Relaxed crystal structures

TaNb2N5 (Cmcm), relaxed in r2SCAN:
{"group": "Cmcm", "cell": {"a": 3.866, "b": 10.299, "c": 10.314}, "sites": [["Ta", "4c", 0, 0.1993, 0.25], ["Nb", "8f", 0, 0.1315, 0.56], ["N", "4c", 0, 0.761, 0.25], ["N", "8f", 0, 0.0466, 0.1189], ["N", "8f", 0, 0.3079, 0.0759]]}

ScNb2O2N3 (Cmcm), relaxed in r2SCAN:
{"group": "Cmcm", "cell": {"a": 3.961, "b": 10.054, "c": 10.444}, "sites": [["Sc", "4c", 0, 0.1919, 0.25], ["Nb", "8f", 0, 0.1467, 0.5703], ["N", "4c", 0, 0.7752, 0.25], ["O", "8f", 0, 0.0397, 0.1125], ["N", "8f", 0, 0.3044, 0.0671]]}

TiNb2ON4 (Cmcm), relaxed in r2SCAN:
{"group": "Cmcm", "cell": {"a": 3.795, "b": 10.321, "c": 10.214}, "sites": [["Ti", "4c", 0, 0.1957, 0.25], ["Nb", "8f", 0, 0.1312, 0.5533], ["O", "4c", 0, 0.748, 0.25], ["N", "8f", 0, 0.0456, 0.119], ["N", "8f", 0, 0.3061, 0.0821]]}

ZrNb2ON4 (Cmcm), relaxed in r2SCAN:
{"group": "Cmcm", "cell": {"a": 3.832, "b": 10.48, "c": 10.769}, "sites": [["Zr", "4c", 0, 0.1964, 0.25], ["Nb", "8f", 0, 0.131, 0.5471], ["O", "4c", 0, 0.7662, 0.25], ["N", "8f", 0, 0.0433, 0.1136], ["N", "8f", 0, 0.3077, 0.074]]}

TiNb2ON4 (Cmc21), relaxed in r2SCAN:
{"group": "Cmc2_1", "cell": {"a": 3.893, "b": 10.052, "c": 10.131}, "sites": [["Ti", "4a", 0, 0.199, 0.253], ["Nb", "4a", 0, 0.1394, 0.5599], ["Nb", "4a", 0, 0.1375, 0.9265], ["N", "4a", 0, 0.7611, 0.2514], ["O", "4a", 0, 0.0475, 0.1164], ["N", "4a", 0, 0.0458, 0.3784], ["N", "4a", 0, 0.3085, 0.0766], ["N", "4a", 0, 0.305, 0.4267]]}

Ta2NbN5 (C2/m), relaxed in r2SCAN:
{"group": "I2/m", "cell": {"a": 7.483, "b": 4.046, "c": 6.654, "beta": 89.76}, "sites": [["Nb", "2a", 0, 0, 0], ["Ta", "4i", 0.3157, 0.5, 0.9321], ["N", "2b", 0, 0.5, 0], ["N", "4i", 0.259, 0, 0.8971], ["N", "4i", 0.0617, 0, 0.3141]]}

Ta2NbN5 (Cmcm), relaxed in r2SCAN:
{"group": "Cmcm", "cell": {"a": 3.871, "b": 10.271, "c": 10.298}, "sites": [["Nb", "4c", 0, 0.1976, 0.25], ["Ta", "8f", 0, 0.1333, 0.5598], ["N", "4c", 0, 0.7659, 0.25], ["N", "8f", 0, 0.0471, 0.1189], ["N", "8f", 0, 0.3081, 0.0728]]}

TaNb2N5 (Cmc21), relaxed in r2SCAN:
{"group": "Cmc2_1", "cell": {"a": 3.868, "b": 10.289, "c": 10.307}, "sites": [["Nb", "4a", 0, 0.1995, 0.25], ["Nb", "4a", 0, 0.1312, 0.5588], ["Ta", "4a", 0, 0.1332, 0.9395], ["N", "4a", 0, 0.7649, 0.2508], ["N", "4a", 0, 0.0467, 0.1182], ["N", "4a", 0, 0.0473, 0.3801], ["N", "4a", 0, 0.3066, 0.0727], ["N", "4a", 0, 0.3095, 0.4252]]}

HfNbWN5 (Cmc21), relaxed in r2SCAN:
{"group": "Cmc2_1", "cell": {"a": 3.913, "b": 10.393, "c": 10.194}, "sites": [["W", "4a", 0, 0.1964, 0.25], ["Nb", "4a", 0, 0.13, 0.5565], ["Hf", "4a", 0, 0.1371, 0.9337], ["N", "4a", 0, 0.7392, 0.239], ["N", "4a", 0, 0.0413, 0.1215], ["N", "4a", 0, 0.0549, 0.3762], ["N", "4a", 0, 0.3041, 0.0754], ["N", "4a", 0, 0.3048, 0.4078]]}

Zr2NbO2N3 (Cmcm), relaxed in r2SCAN:
{"group": "Cmcm", "cell": {"a": 4.06, "b": 10.474, "c": 10.343}, "sites": [["Nb", "4c", 0, 0.1968, 0.25], ["Zr", "8f", 0, 0.1437, 0.5663], ["N", "4c", 0, 0.7453, 0.25], ["O", "8f", 0, 0.0461, 0.12], ["N", "8f", 0, 0.2987, 0.0816]]}
